Relaxed structures from a DFT study of the aqueous equilibrium [PbF3]⁻ + F⁻ + H2O ⇌ [PbF4(H2O)]²⁻

They can include metastable forms and fragments. Learned potentials proposed many of the starting structures.

A dissolved species (4 F and 1 Pb atoms, charge -2, singlet), relaxed in B3LYP-D4 in a continuum of water:
5
pbc="F F F"
Pb 0.123 -0.218 -0.712
F -1.405 1.091 0.311
F 1.119 -0.594 1.279
F 1.492 1.768 -0.774
F -1.329 -2.046 -0.103

A dissolved species with 12 outer waters (4 F, 24 H, 12 O and 1 Pb atoms, charge -2, singlet), relaxed in B3LYP-D4 in a continuum of water:
41
pbc="F F F"
Pb 0.761 -0.443 -2.023
F -0.769 1.329 -1.853
F 0.947 -0.219 0.268
F 2.727 1.094 -1.957
F -1.102 -1.918 -1.527
O 2.557 -2.653 -1.376
H 2.218 -2.783 -0.462
H 3.307 -2.021 -1.278
O 1.456 -2.641 1.214
H 0.542 -2.997 1.146
H 1.322 -1.691 0.979
O -1.879 -0.744 2.178
H -2.74 -0.818 2.616
H -2.015 -0.062 1.469
O 4.467 -0.642 -1.135
H 3.855 0.071 -1.473
H 5.195 -0.679 -1.773
O -2.292 1.201 0.295
H -1.987 2.002 0.779
H -1.721 1.198 -0.515
O -0.998 3.413 1.407
H -0.231 2.878 1.711
H -0.722 3.687 0.5
O -4.126 -3.242 0.318
H -3.192 -3.385 0.579
H -4.063 -2.42 -0.22
O -1.294 -3.086 0.818
H -1.501 -2.29 1.364
H -1.199 -2.705 -0.096
O 2.537 3.142 -0.346
H 2.645 2.363 -0.956
H 2.214 2.749 0.492
O -3.54 -0.969 -1.225
H -3.414 -0.204 -0.636
H -2.616 -1.298 -1.383
O -0.035 3.804 -1.191
H 0.909 3.671 -0.935
H -0.318 2.906 -1.495
O 1.27 1.839 1.815
H 1.136 1.016 1.269
H 1.687 1.547 2.639

A dissolved species with 12 outer waters (4 F, 28 H, 14 O and 1 Pb atoms, charge -2, singlet), relaxed in B3LYP-D4 in a continuum of water:
47
pbc="F F F"
Pb 0.467 0.498 -0.435
F 1.533 -0.383 1.383
F -0.141 2.354 1.219
F 1.424 -1.365 -1.724
F -1.264 -0.974 0.206
O 4.042 -1.382 -1.719
O 3.04 1.668 -0.508
H 4.332 -2.225 -2.098
H 3.052 -1.394 -1.792
H 3.104 2.174 -1.332
H 2.85 2.342 0.192
O -0.254 -1.519 -3.75
H -0.311 -0.632 -4.136
H 0.425 -1.442 -3.032
O 3.898 -1.523 1.07
H 4.044 -1.463 0.098
H 3.032 -1.064 1.211
O 3.011 -4.088 1.294
H 3.398 -3.175 1.239
H 3.709 -4.676 0.969
O -2.344 -2.047 -1.969
H -1.677 -1.861 -2.67
H -1.923 -1.699 -1.144
O -4.61 -0.534 -1.874
H -4.576 0.152 -2.558
H -3.791 -1.078 -2.016
O -1.884 1.348 2.937
H -1.229 1.759 2.319
H -2.604 1.057 2.353
O 0.928 -3.763 -0.585
H 1.112 -2.884 -0.986
H 1.655 -3.9 0.061
O -3.758 4.746 1.387
H -3.265 4.1 0.82
H -4.109 5.4 0.765
O -2.376 2.929 -0.132
H -1.51 2.827 0.329
H -2.821 2.064 0.043
O -0.08 -0.761 3.507
H 0.528 -0.65 2.74
H -0.769 -0.076 3.359
O 2.252 3.319 1.531
H 1.303 3.023 1.458
H 2.241 4.268 1.337
O -3.455 0.457 0.494
H -2.637 -0.1 0.422
H -3.993 0.175 -0.28
